Relaxed structures from a DFT study of CF2C(O)CCO adsorbed on Cu(111)

They can include metastable forms and reference structures, such as a clean host or a free molecule. Learned potentials proposed many of the starting structures, and made any amorphous part.

A slab (C4Cu64F2O2), relaxed in rev-vdW-DF2 with the first 32 atoms held:
72
Lattice="10.2041 0 0 -5.102 8.837 0 0 0 25" pbc="T T F"
Cu 1.276 0.736 6
Cu 3.826 0.736 6
Cu 6.378 0.736 6
Cu 8.929 0.736 6
Cu 0 2.946 6
Cu 2.551 2.946 6
Cu 5.102 2.946 6
Cu 7.653 2.946 6
Cu -1.276 5.155 6
Cu 1.275 5.155 6
Cu 3.826 5.155 6
Cu 6.378 5.155 6
Cu -2.551 7.364 6
Cu 0 7.364 6
Cu 2.551 7.364 6
Cu 5.102 7.364 6
Cu 0 0 8.083
Cu 2.551 0 8.083
Cu 5.102 0 8.083
Cu 7.653 0 8.083
Cu -1.276 2.209 8.083
Cu 1.275 2.209 8.083
Cu 3.826 2.209 8.083
Cu 6.378 2.209 8.083
Cu -2.551 4.418 8.083
Cu 0 4.418 8.083
Cu 2.551 4.418 8.083
Cu 5.102 4.418 8.083
Cu -3.827 6.628 8.083
Cu -1.276 6.628 8.083
Cu 1.276 6.628 8.083
Cu 3.826 6.628 8.083
Cu -0.031 1.495 10.143
Cu -1.297 3.692 10.136
Cu -2.57 5.898 10.128
Cu -0.021 5.899 10.133
Cu 2.517 5.918 10.137
Cu 5.078 5.909 10.137
Cu -3.851 8.123 10.144
Cu -1.3 8.108 10.129
Cu 3.795 8.127 10.147
Cu 2.529 1.506 10.175
Cu 5.067 1.49 10.199
Cu 7.603 1.485 10.172
Cu 1.283 3.685 10.192
Cu 3.792 3.694 10.154
Cu 6.336 3.691 10.157
Cu 1.242 8.15 10.174
Cu 3.719 0.625 12.153
Cu 1.203 0.759 12.193
Cu 8.9 0.768 12.213
Cu -0.019 2.973 12.213
Cu 7.653 2.995 12.188
Cu 5.087 3.066 12.216
Cu -1.299 5.167 12.2
Cu 1.248 5.184 12.211
Cu 6.356 5.205 12.182
Cu 3.787 5.252 12.156
Cu -2.617 7.328 12.177
Cu -0.021 7.332 12.176
Cu 2.516 7.403 12.208
Cu 5.062 7.403 12.208
Cu 6.363 0.782 12.362
Cu 2.546 2.987 12.377
C 3.974 2.773 13.924
O 3.616 0.42 14.237
C 4.416 1.394 14.259
C 5.892 1.11 14.355
C 4.034 3.773 14.795
F 6.607 2.147 14.913
F 6.154 0.001 15.102
O 4.021 4.672 15.539

A slab (C4Cu64F2O2), relaxed in rev-vdW-DF2 with the first 32 atoms held:
72
Lattice="10.2041 0 0 -5.102 8.837 0 0 0 25" pbc="T T F"
Cu 1.276 0.736 6
Cu 3.826 0.736 6
Cu 6.378 0.736 6
Cu 8.929 0.736 6
Cu 0 2.946 6
Cu 2.551 2.946 6
Cu 5.102 2.946 6
Cu 7.653 2.946 6
Cu -1.276 5.155 6
Cu 1.275 5.155 6
Cu 3.826 5.155 6
Cu 6.378 5.155 6
Cu -2.551 7.364 6
Cu 0 7.364 6
Cu 2.551 7.364 6
Cu 5.102 7.364 6
Cu 0 0 8.083
Cu 2.551 0 8.083
Cu 5.102 0 8.083
Cu 7.653 0 8.083
Cu -1.276 2.209 8.083
Cu 1.275 2.209 8.083
Cu 3.826 2.209 8.083
Cu 6.378 2.209 8.083
Cu -2.551 4.418 8.083
Cu 0 4.418 8.083
Cu 2.551 4.418 8.083
Cu 5.102 4.418 8.083
Cu -3.827 6.628 8.083
Cu -1.276 6.628 8.083
Cu 1.276 6.628 8.083
Cu 3.826 6.628 8.083
Cu 2.525 1.496 10.146
Cu 5.082 1.493 10.14
Cu 7.629 1.486 10.13
Cu 3.801 3.698 10.143
Cu 2.534 5.897 10.138
Cu -3.86 8.124 10.133
Cu -1.292 8.122 10.136
Cu 1.26 8.106 10.131
Cu 3.806 8.102 10.13
Cu -0.039 1.516 10.168
Cu -1.308 3.72 10.184
Cu 1.225 3.692 10.181
Cu 6.369 3.704 10.182
Cu -2.585 5.907 10.151
Cu -0.04 5.906 10.165
Cu 5.114 5.881 10.191
Cu -2.583 7.477 12.146
Cu 6.329 0.725 12.183
Cu 8.899 0.671 12.165
Cu 1.236 0.781 12.198
Cu 3.794 0.786 12.209
Cu 7.585 2.857 12.179
Cu 2.514 2.98 12.216
Cu 5.049 2.96 12.197
Cu 1.263 5.201 12.201
Cu 3.813 5.17 12.216
Cu -0.009 7.433 12.194
Cu 2.528 7.364 12.203
Cu 5.085 7.373 12.195
Cu -0.03 3.016 12.301
Cu -1.298 5.322 12.25
Cu 6.394 5.143 12.371
O -1.447 2.897 13.822
C -2.425 5.103 13.994
C -1.824 3.916 14.616
C -2.846 6.154 14.7
O -3.238 7.084 15.291
C -1.616 3.795 15.953
F -1.049 2.746 16.523
F -1.948 4.723 16.848

A slab (C4Cu64F2O2), relaxed in rev-vdW-DF2 with the first 32 atoms held:
72
Lattice="10.2041 0 0 -5.102 8.837 0 0 0 25" pbc="T T F"
Cu 1.276 0.736 6
Cu 3.826 0.736 6
Cu 6.378 0.736 6
Cu 8.929 0.736 6
Cu 0 2.946 6
Cu 2.551 2.946 6
Cu 5.102 2.946 6
Cu 7.653 2.946 6
Cu -1.276 5.155 6
Cu 1.275 5.155 6
Cu 3.826 5.155 6
Cu 6.378 5.155 6
Cu -2.551 7.364 6
Cu 0 7.364 6
Cu 2.551 7.364 6
Cu 5.102 7.364 6
Cu 0 0 8.083
Cu 2.551 0 8.083
Cu 5.102 0 8.083
Cu 7.653 0 8.083
Cu -1.276 2.209 8.083
Cu 1.275 2.209 8.083
Cu 3.826 2.209 8.083
Cu 6.378 2.209 8.083
Cu -2.551 4.418 8.083
Cu 0 4.418 8.083
Cu 2.551 4.418 8.083
Cu 5.102 4.418 8.083
Cu -3.827 6.628 8.083
Cu -1.276 6.628 8.083
Cu 1.276 6.628 8.083
Cu 3.826 6.628 8.083
Cu -0.029 1.471 10.124
Cu 2.516 1.505 10.139
Cu 5.084 1.503 10.137
Cu 7.629 1.481 10.13
Cu -1.295 3.677 10.094
Cu 3.801 3.713 10.15
Cu 3.796 8.094 10.136
Cu 1.245 3.728 10.172
Cu 6.36 3.724 10.171
Cu -2.581 5.922 10.168
Cu -0.032 5.915 10.177
Cu 2.498 5.895 10.193
Cu 5.102 5.89 10.202
Cu -3.843 8.107 10.165
Cu -1.302 8.125 10.155
Cu 1.239 8.11 10.158
Cu -1.32 5.023 12.088
Cu 8.897 0.73 12.198
Cu 1.239 0.776 12.202
Cu 6.352 0.786 12.193
Cu 3.795 0.855 12.166
Cu -0.012 2.886 12.157
Cu 7.616 2.895 12.167
Cu 2.518 2.998 12.214
Cu 5.068 3.002 12.201
Cu 3.787 5.185 12.234
Cu 2.523 7.388 12.21
Cu 5.059 7.391 12.221
Cu -2.609 7.476 12.229
Cu -0.003 7.493 12.211
Cu 1.173 5.175 12.423
Cu 6.378 5.198 12.417
C -2.329 4.971 13.949
O -1.286 7.115 13.858
C -1.183 5.848 14.117
C 0.207 5.318 14.334
C 7.619 3.927 14.735
F 0.213 4.093 14.964
F 0.971 6.162 15.092
O 7.268 3.079 15.454

A slab (C4Cu64F2O2), relaxed in rev-vdW-DF2 with the first 32 atoms held:
72
Lattice="10.2041 0 0 -5.102 8.837 0 0 0 25" pbc="T T F"
Cu 1.276 0.736 6
Cu 3.826 0.736 6
Cu 6.378 0.736 6
Cu 8.929 0.736 6
Cu 0 2.946 6
Cu 2.551 2.946 6
Cu 5.102 2.946 6
Cu 7.653 2.946 6
Cu -1.276 5.155 6
Cu 1.275 5.155 6
Cu 3.826 5.155 6
Cu 6.378 5.155 6
Cu -2.551 7.364 6
Cu 0 7.364 6
Cu 2.551 7.364 6
Cu 5.102 7.364 6
Cu 0 0 8.083
Cu 2.551 0 8.083
Cu 5.102 0 8.083
Cu 7.653 0 8.083
Cu -1.276 2.209 8.083
Cu 1.275 2.209 8.083
Cu 3.826 2.209 8.083
Cu 6.378 2.209 8.083
Cu -2.551 4.418 8.083
Cu 0 4.418 8.083
Cu 2.551 4.418 8.083
Cu 5.102 4.418 8.083
Cu -3.827 6.628 8.083
Cu -1.276 6.628 8.083
Cu 1.276 6.628 8.083
Cu 3.826 6.628 8.083
Cu -0.033 1.48 10.143
Cu 2.523 1.48 10.137
Cu 7.623 1.479 10.137
Cu -1.301 3.694 10.137
Cu 1.244 3.7 10.141
Cu -2.566 5.91 10.123
Cu -0.016 5.92 10.128
Cu 1.247 8.126 10.134
Cu 5.071 1.518 10.175
Cu 3.799 3.695 10.166
Cu 6.34 3.706 10.172
Cu 2.543 5.899 10.165
Cu 5.075 5.897 10.175
Cu -3.863 8.101 10.164
Cu -1.316 8.116 10.156
Cu 3.825 8.096 10.18
Cu 1.223 0.76 12.183
Cu 3.777 0.752 12.202
Cu 6.334 0.766 12.208
Cu 8.883 0.755 12.206
Cu 2.457 2.927 12.174
Cu 7.643 2.946 12.183
Cu -0.043 2.952 12.213
Cu -1.245 5.162 12.174
Cu 1.215 5.173 12.198
Cu 3.699 5.177 12.234
Cu 6.486 5.193 12.172
Cu -2.561 7.396 12.238
Cu -0.038 7.392 12.203
Cu 2.475 7.402 12.198
Cu 5.036 2.95 12.291
Cu 5.03 7.373 12.314
O 4.602 4.362 13.847
C 5.921 6.43 13.884
C 5.692 5.021 14.287
C -3.752 7.338 14.695
C 6.592 4.357 15.083
O -3.366 8.168 15.425
F 6.419 3.118 15.512
F -2.517 4.909 15.593

A slab (C4Cu64F2O2), relaxed in rev-vdW-DF2 with the first 32 atoms held:
72
Lattice="10.2041 0 0 -5.102 8.837 0 0 0 25" pbc="T T F"
Cu 1.276 0.736 6
Cu 3.826 0.736 6
Cu 6.378 0.736 6
Cu 8.929 0.736 6
Cu 0 2.946 6
Cu 2.551 2.946 6
Cu 5.102 2.946 6
Cu 7.653 2.946 6
Cu -1.276 5.155 6
Cu 1.275 5.155 6
Cu 3.826 5.155 6
Cu 6.378 5.155 6
Cu -2.551 7.364 6
Cu 0 7.364 6
Cu 2.551 7.364 6
Cu 5.102 7.364 6
Cu 0 0 8.083
Cu 2.551 0 8.083
Cu 5.102 0 8.083
Cu 7.653 0 8.083
Cu -1.276 2.209 8.083
Cu 1.275 2.209 8.083
Cu 3.826 2.209 8.083
Cu 6.378 2.209 8.083
Cu -2.551 4.418 8.083
Cu 0 4.418 8.083
Cu 2.551 4.418 8.083
Cu 5.102 4.418 8.083
Cu -3.827 6.628 8.083
Cu -1.276 6.628 8.083
Cu 1.276 6.628 8.083
Cu 3.826 6.628 8.083
Cu -0.028 1.504 10.145
Cu 5.073 1.498 10.142
Cu 7.627 1.498 10.143
Cu 6.348 3.702 10.143
Cu -2.577 5.902 10.141
Cu 5.067 5.9 10.143
Cu -3.856 8.124 10.136
Cu -1.308 8.118 10.14
Cu 1.246 8.12 10.145
Cu 3.8 8.116 10.138
Cu 2.518 1.512 10.152
Cu -1.272 3.69 10.184
Cu 1.246 3.712 10.198
Cu 3.761 3.688 10.198
Cu -0.015 5.905 10.151
Cu 2.516 5.906 10.155
Cu 1.233 0.712 12.16
Cu 3.803 0.757 12.182
Cu 6.343 0.775 12.208
Cu 8.878 0.751 12.185
Cu 5.075 2.967 12.205
Cu 7.614 2.97 12.207
Cu -1.325 5.185 12.193
Cu 3.815 5.194 12.201
Cu 6.345 5.177 12.205
Cu -2.587 7.382 12.195
Cu -0.053 7.425 12.193
Cu 2.527 7.432 12.184
Cu 5.067 7.383 12.193
Cu -0.037 2.93 12.306
Cu 1.241 5.271 12.266
Cu 2.518 2.956 12.356
C 1.261 2.772 13.963
C 1.413 5.281 14.257
C 1.351 1.629 14.655
F 2.763 5.283 14.653
C 0.792 3.963 14.758
F 0.851 6.34 14.906
O 1.475 0.678 15.318
O -0.004 3.932 15.671
